Relaxed structures: Pm-3m SrMg(111) on Cm InGa3N4(010) [wurtzite (11-20)]

2 cells of SrMg(111) on 1 of InGa3N4(010), with [10-1] along [001]; the film is strained by +4.2% and −4.0% in the plane and +0.1% along its normal. The learned potential PET-MAD placed the film on the substrate, for up to three pairs of terminations. DFT then relaxed up to 6 Å on each side of the interface, with the rest of the substrate held and the rest of the film rigid, and the same atoms of each slab alone.

The interface (42 Ga, 14 In, 10 Mg, 56 N and 10 Sr atoms), relaxed in r2SCAN+rVV10:
132
Lattice="5.6767 0 0 0.0513 10.6655 0 0 0 48" pbc="T T F"
N 0.993 0.773 7.111
N 2.895 3.227 7.324
In 2.765 5.261 7.264
N 0.87 6.091 7.269
N 2.797 8.745 7.453
Ga 2.637 10.587 7.535
Ga 1.182 2.551 7.566
Ga 1.158 7.874 7.616
In 5.63 0.019 8.786
N 3.924 6.105 8.814
N 3.65 0.702 8.928
Ga 3.817 2.658 8.903
N 0.016 3.348 8.915
Ga 5.699 5.362 8.853
Ga 3.828 8.039 8.924
N 5.69 8.57 8.981
N 1.018 0.766 10.496
In 2.882 5.346 10.513
N 0.857 5.998 10.536
Ga 2.792 0.013 10.569
Ga 0.97 2.702 10.582
N 2.871 3.216 10.559
Ga 0.977 7.957 10.592
N 2.851 8.668 10.576
In 0.002 0 12.175
N 3.672 0.67 12.175
Ga 3.78 2.625 12.175
N 5.662 3.346 12.175
Ga 5.674 5.354 12.175
N 3.914 6.117 12.175
Ga 3.816 8.043 12.175
N 0.043 8.541 12.175
Ga 2.81 0.021 13.806
N 1.05 0.784 13.806
Ga 0.952 2.711 13.806
N 2.856 3.208 13.806
In 2.866 5.333 13.806
N 0.859 6.002 13.806
Ga 0.968 7.957 13.806
N 2.85 8.679 13.806
In 0.002 0 15.438
N 3.672 0.67 15.438
Ga 3.78 2.625 15.438
N 5.662 3.346 15.438
Ga 5.674 5.354 15.438
N 3.914 6.117 15.438
Ga 3.816 8.043 15.438
N 0.043 8.541 15.438
Ga 2.81 0.021 17.07
N 1.05 0.784 17.07
Ga 0.952 2.711 17.07
N 2.856 3.208 17.07
In 2.866 5.333 17.07
N 0.859 6.002 17.07
Ga 0.968 7.957 17.07
N 2.85 8.679 17.07
In 0.002 0 18.702
N 3.672 0.67 18.702
Ga 3.78 2.625 18.702
N 5.662 3.346 18.702
Ga 5.674 5.354 18.702
N 3.914 6.117 18.702
Ga 3.816 8.043 18.702
N 0.043 8.541 18.702
Ga 2.81 0.021 20.333
N 1.05 0.784 20.333
Ga 0.952 2.711 20.333
N 2.856 3.208 20.333
In 2.866 5.333 20.333
N 0.859 6.002 20.333
Ga 0.968 7.957 20.333
N 2.85 8.679 20.333
In 0.002 0 21.965
N 3.672 0.67 21.965
Ga 3.78 2.625 21.965
N 5.662 3.346 21.965
Ga 5.674 5.354 21.965
N 3.914 6.117 21.965
Ga 3.816 8.043 21.965
N 0.043 8.541 21.965
Ga 2.81 0.021 23.597
N 1.05 0.784 23.597
Ga 0.952 2.711 23.597
N 2.856 3.208 23.597
In 2.866 5.333 23.597
N 0.859 6.002 23.597
Ga 0.968 7.957 23.597
N 2.85 8.679 23.597
N 3.681 0.678 25.221
Ga 3.792 2.629 25.18
N 5.663 3.336 25.198
Ga 5.694 5.346 25.227
Ga 3.848 8.038 25.155
N 0.052 8.566 25.195
In 0.03 0.029 25.313
N 3.924 6.109 25.263
Ga 0.943 2.689 26.836
N 2.817 3.243 26.796
N 0.915 6.041 26.809
Ga 0.992 7.998 26.825
N 2.857 8.703 26.79
Ga 2.84 0.048 26.872
N 1.057 0.764 27.001
In 2.926 5.359 26.962
Ga 4.017 7.999 28.123
Ga 3.9 2.549 28.205
N 5.582 3.409 28.315
N 0.069 8.629 28.397
N 3.772 0.687 28.455
Ga 0.168 5.366 28.492
N 4.005 6.178 28.654
In 0.182 0.079 28.897
Mg 2.838 5.491 30.141
Mg 2.878 0.248 30.228
Sr 0.367 3.206 30.686
Sr 0.225 7.731 30.673
Mg 3.203 2.416 32.352
Mg 3.137 8.794 32.605
Sr 0.277 0.289 33.345
Sr 3.092 5.523 33.739
Mg 0.262 7.6 34.439
Mg 3.098 1.825 35.16
Sr 0.252 3.742 36.014
Sr 3.116 9.075 36.014
Mg 0.233 0.232 37.367
Mg 3.097 5.565 37.367
Sr 3.079 2.114 38.5
Sr 0.266 7.447 38.5
Mg 0.248 4.004 39.51
Mg 3.112 9.336 39.51
Sr 0.232 0.444 40.932
Sr 3.096 5.777 40.932

The strained slab of Pm-3m SrMg(111) alone (10 Mg and 10 Sr atoms), relaxed in r2SCAN+rVV10:
20
Lattice="5.6767 0 0 0.0513 10.6655 0 0 0 24" pbc="T T F"
Mg 3.128 5.126 6.829
Mg 0.333 10.459 6.829
Sr 3.117 1.755 7.549
Sr 0.292 7.088 7.547
Mg 0.283 3.65 8.54
Mg 3.138 8.981 8.541
Sr 0.259 0.161 10.068
Sr 3.125 5.492 10.067
Mg 3.104 2.003 11.157
Mg 0.294 7.337 11.155
Sr 0.274 3.815 12.306
Sr 3.138 9.147 12.306
Mg 0.254 0.305 13.659
Mg 3.118 5.638 13.659
Sr 3.1 2.187 14.791
Sr 0.287 7.52 14.791
Mg 0.27 4.076 15.801
Mg 3.133 9.409 15.801
Sr 0.253 0.517 17.224
Sr 3.117 5.85 17.224

The interface (42 Ga, 14 In, 10 Mg, 56 N and 10 Sr atoms), relaxed in r2SCAN+rVV10:
132
Lattice="5.6767 0 0 0.0513 10.6655 0 0 0 48" pbc="T T F"
N 0.993 0.773 7.404
N 2.895 3.227 7.616
In 2.765 5.261 7.557
N 0.87 6.091 7.562
N 2.797 8.745 7.746
Ga 2.637 10.587 7.828
Ga 1.182 2.551 7.859
Ga 1.158 7.874 7.909
In 5.63 0.019 9.079
Ga 5.699 5.362 9.145
N 3.924 6.105 9.107
N 3.65 0.702 9.221
Ga 3.817 2.658 9.196
N 0.016 3.348 9.207
Ga 3.828 8.039 9.216
N 5.69 8.57 9.274
N 1.018 0.766 10.788
In 2.882 5.346 10.806
N 0.857 5.998 10.829
Ga 2.792 0.013 10.862
Ga 0.97 2.702 10.875
N 2.871 3.216 10.852
Ga 0.977 7.957 10.885
N 2.851 8.668 10.869
In 0.002 0 12.467
N 3.672 0.67 12.467
Ga 3.78 2.625 12.467
N 5.662 3.346 12.467
Ga 5.674 5.354 12.467
N 3.914 6.117 12.467
Ga 3.816 8.043 12.467
N 0.043 8.541 12.467
Ga 2.81 0.021 14.099
N 1.05 0.784 14.099
Ga 0.952 2.711 14.099
N 2.856 3.208 14.099
In 2.866 5.333 14.099
N 0.859 6.002 14.099
Ga 0.968 7.957 14.099
N 2.85 8.679 14.099
In 0.002 0 15.731
N 3.672 0.67 15.731
Ga 3.78 2.625 15.731
N 5.662 3.346 15.731
Ga 5.674 5.354 15.731
N 3.914 6.117 15.731
Ga 3.816 8.043 15.731
N 0.043 8.541 15.731
Ga 2.81 0.021 17.362
N 1.05 0.784 17.362
Ga 0.952 2.711 17.362
N 2.856 3.208 17.362
In 2.866 5.333 17.362
N 0.859 6.002 17.362
Ga 0.968 7.957 17.362
N 2.85 8.679 17.362
In 0.002 0 18.994
N 3.672 0.67 18.994
Ga 3.78 2.625 18.994
N 5.662 3.346 18.994
Ga 5.674 5.354 18.994
N 3.914 6.117 18.994
Ga 3.816 8.043 18.994
N 0.043 8.541 18.994
Ga 2.81 0.021 20.626
N 1.05 0.784 20.626
Ga 0.952 2.711 20.626
N 2.856 3.208 20.626
In 2.866 5.333 20.626
N 0.859 6.002 20.626
Ga 0.968 7.957 20.626
N 2.85 8.679 20.626
In 0.002 0 22.258
N 3.672 0.67 22.258
Ga 3.78 2.625 22.258
N 5.662 3.346 22.258
Ga 5.674 5.354 22.258
N 3.914 6.117 22.258
Ga 3.816 8.043 22.258
N 0.043 8.541 22.258
Ga 2.81 0.021 23.889
N 1.05 0.784 23.889
Ga 0.952 2.711 23.889
N 2.856 3.208 23.889
In 2.866 5.333 23.889
N 0.859 6.002 23.889
Ga 0.968 7.957 23.889
N 2.85 8.679 23.889
Ga 3.859 8.02 25.424
N 3.674 0.688 25.508
Ga 3.759 2.644 25.506
N 5.632 3.341 25.463
Ga 5.675 5.334 25.528
N 0.061 8.574 25.468
In 0.018 0.049 25.598
N 3.894 6.093 25.614
Ga 1.073 7.997 27.017
Ga 0.866 2.702 27.111
N 2.744 3.241 27.091
N 2.924 8.709 27.071
Ga 2.85 0.075 27.166
N 0.873 6.049 27.154
N 1.054 0.774 27.276
In 2.889 5.336 27.357
Ga 4.226 8.013 28.282
N 5.417 3.444 28.498
N 0.229 8.62 28.637
Ga 3.648 2.605 28.686
N 3.765 0.642 28.754
Ga 5.676 5.331 28.784
In 0.174 0.06 29.14
N 3.844 6.329 29.076
Sr 1.859 7.59 30.147
Mg 2.83 0.666 30.587
Sr 0.214 2.901 30.752
Mg 4.711 6.297 31.12
Sr 5.578 9.906 32.636
Sr 2.604 4.274 32.784
Mg 2.767 7.925 33.604
Mg 5.431 2.71 34.141
Sr 5.501 6.185 34.88
Sr 2.643 0.724 34.987
Mg 2.655 4.245 36.225
Mg 5.519 9.577 36.225
Sr 5.487 2.41 37.347
Sr 2.674 7.743 37.347
Mg 2.642 0.602 38.817
Mg 5.506 5.934 38.817
Sr 2.662 4.024 39.839
Sr 5.526 9.357 39.839
Mg 5.502 2.057 40.621
Mg 2.69 7.39 40.621

The strained slab of Pm-3m SrMg(111) alone (10 Mg and 10 Sr atoms), relaxed in r2SCAN+rVV10:
20
Lattice="5.6767 0 0 0.0513 10.6655 0 0 0 24" pbc="T T F"
Sr 5.382 2.857 6.752
Sr 2.571 8.192 6.752
Mg 2.535 1.091 8.23
Mg 5.4 6.422 8.229
Sr 2.558 4.515 9.262
Sr 5.421 9.847 9.262
Mg 5.391 2.611 10.297
Mg 2.578 7.945 10.299
Sr 2.545 0.801 11.723
Sr 5.409 6.134 11.723
Mg 2.563 4.305 12.846
Mg 5.427 9.638 12.846
Sr 5.396 2.471 13.968
Sr 2.583 7.804 13.968
Mg 2.55 0.662 15.438
Mg 5.414 5.995 15.438
Sr 2.57 4.085 16.46
Sr 5.434 9.418 16.46
Mg 5.411 2.118 17.242
Mg 2.598 7.451 17.242
